Relaxed structures from a DFT study of C on Si's site next to a vacancy of Si in SiO2 (P3221)

They can include metastable forms, forms that only their symmetry keeps from distorting, and reference structures, such as a clean host or a free molecule. Many lattices were held, and may come from another functional. Learned potentials proposed many of the starting structures, and made any amorphous part.

A supercell with the defect (1 C, 96 O and 46 Si atoms), relaxed in r2SCAN:
143
Lattice="-12.2981 4.2602 0 -2.4596 -12.7805 0 7.3788 4.2602 10.8321" pbc="T T T"
Si -11.079 -2.075 0.04
Si -8.642 -6.166 0.071
Si -13.496 -6.123 0.075
Si -8.456 2.201 0.063
O -2.268 -6.406 0.31
O -4.665 -10.168 0.644
O -4.56 -1.727 0.572
O -11.94 2.467 0.642
O -7.147 -5.977 0.658
O -9.622 -1.936 0.679
O -7.043 2.419 0.794
O -4.737 -6.992 0.936
O -12.174 -5.545 0.868
O -7.079 -2.157 1.029
O -2.1 -2.378 1.134
O -9.528 1.584 1.104
O -12.107 -2.619 1.15
O -4.565 1.684 1.174
O -2.211 -10.81 1.258
O -9.68 -6.29 1.303
Si -1.314 -6.533 1.606
Si -6.085 -6.577 1.718
Si -3.577 -2.233 1.747
Si -8.487 -2.078 1.801
Si -10.915 2.02 1.813
Si -3.693 -10.642 1.851
Si -5.981 1.924 1.896
Si -11.068 -5.883 2.053
O -6.686 -7.894 2.419
O -1.276 -5.115 2.386
O -4 -3.671 2.351
O -1.731 0.721 2.449
O -1.817 -7.737 2.537
O -6.423 0.55 2.592
O 0.8 -3.472 2.697
O -8.702 -3.362 2.748
O -10.624 3.318 2.724
O -11.52 -7.261 2.777
O -8.584 -0.818 2.795
O -5.788 -5.493 2.875
O -3.569 -1.132 2.927
O -3.667 -9.531 3.035
O -5.922 3.034 3.057
O -10.826 -4.681 3.18
Si -0.393 -4.283 3.447
Si -4.923 -4.301 3.518
Si -2.638 0.007 3.581
Si -7.544 0.057 3.643
Si -9.919 4.447 3.622
Si -7.471 -8.569 3.653
Si -2.642 -8.472 3.705
Si -9.572 -3.91 3.998
O -5.877 -3.116 4.047
O -1.321 -3.227 4.224
O -3.594 1.092 4.286
O -8.387 1.255 4.3
O -8.434 -7.563 4.434
O 1.227 1.023 4.377
O -3.462 -7.376 4.544
O 0.139 -5.512 4.453
O -1.613 -9.194 4.711
O -8.771 -5.071 4.734
O -1.689 -0.662 4.707
O -3.962 3.647 4.734
O -4.073 -4.862 4.785
O -6.8 -0.777 4.807
O -8.994 3.747 4.75
O -9.586 -2.755 5.239
Si -6.121 -2.149 5.312
Si -1.258 -2.074 5.355
Si -3.566 2.247 5.412
Si 1.336 2.237 5.432
Si -8.429 -6.397 5.535
Si -8.533 2.373 5.454
Si -3.561 -6.166 5.594
O 0.341 -5.144 5.88
O 0.247 -1.935 5.905
O -2.078 2.458 5.987
O 2.834 2.47 6.001
O -4.739 -1.837 6.077
O -7.099 2.624 6.146
O -6.991 -6.149 6.214
O -2.144 -5.728 6.273
O -7.152 -2.886 6.314
O -2.233 -2.49 6.569
O 2.7 -2.42 6.565
O -4.608 1.816 6.571
O 0.032 -6.289 6.658
Si -8.708 -2.59 6.67
O 0.4 1.812 6.671
O -7.034 6.023 6.686
O -4.517 -6.634 6.797
Si -3.683 -2.245 7.229
Si 1.205 -2.242 7.167
Si -6.072 2.005 7.23
Si 3.766 1.973 7.232
Si -1.082 2.12 7.205
C -1.313 -6.174 7.253
Si -5.997 -6.524 7.421
O -8.606 -1.212 7.617
O 3.078 -8.002 7.669
O -1.561 -7.471 7.672
O -6.649 0.582 7.726
O 3.212 0.581 7.818
O -1.652 0.822 7.948
O -4.16 -3.584 7.988
O 0.656 -3.522 7.985
O -3.995 4.836 8.036
O 1.167 -1.004 8.202
O -0.945 3.413 8.156
O -1.315 -5.299 8.322
O -3.56 -1.029 8.28
O -5.942 3.062 8.445
O 3.77 3.055 8.44
O -5.984 -5.381 8.572
Si -7.732 -0.228 8.622
Si 0.049 4.486 8.83
Si 2.226 -0.039 8.937
Si 2.3 -8.556 8.965
Si -2.632 0.082 8.984
Si -0.312 -4.227 9.065
Si -5.042 4.222 9.108
Si -4.989 -4.261 9.201
O 3.574 -3.424 9.363
O -3.644 1.153 9.637
O 1.444 -7.388 9.662
O 1.399 1.114 9.695
O -6 5.391 9.666
O -0.915 5.454 9.657
O -6.866 -0.886 9.844
O 1.057 3.726 9.846
O -1.255 -3.175 9.872
O -5.806 -3.159 10.015
O 3.13 -0.882 9.975
O -1.673 -0.58 10.092
O 5.82 3.661 10.056
O 0.624 -4.965 10.152
O -3.997 -4.908 10.291
O -4.197 3.627 10.349
Si 3.617 -2.31 10.547
Si 1.381 2.38 10.695
Si 1.288 -6.273 10.813
Si 6.29 2.298 10.785
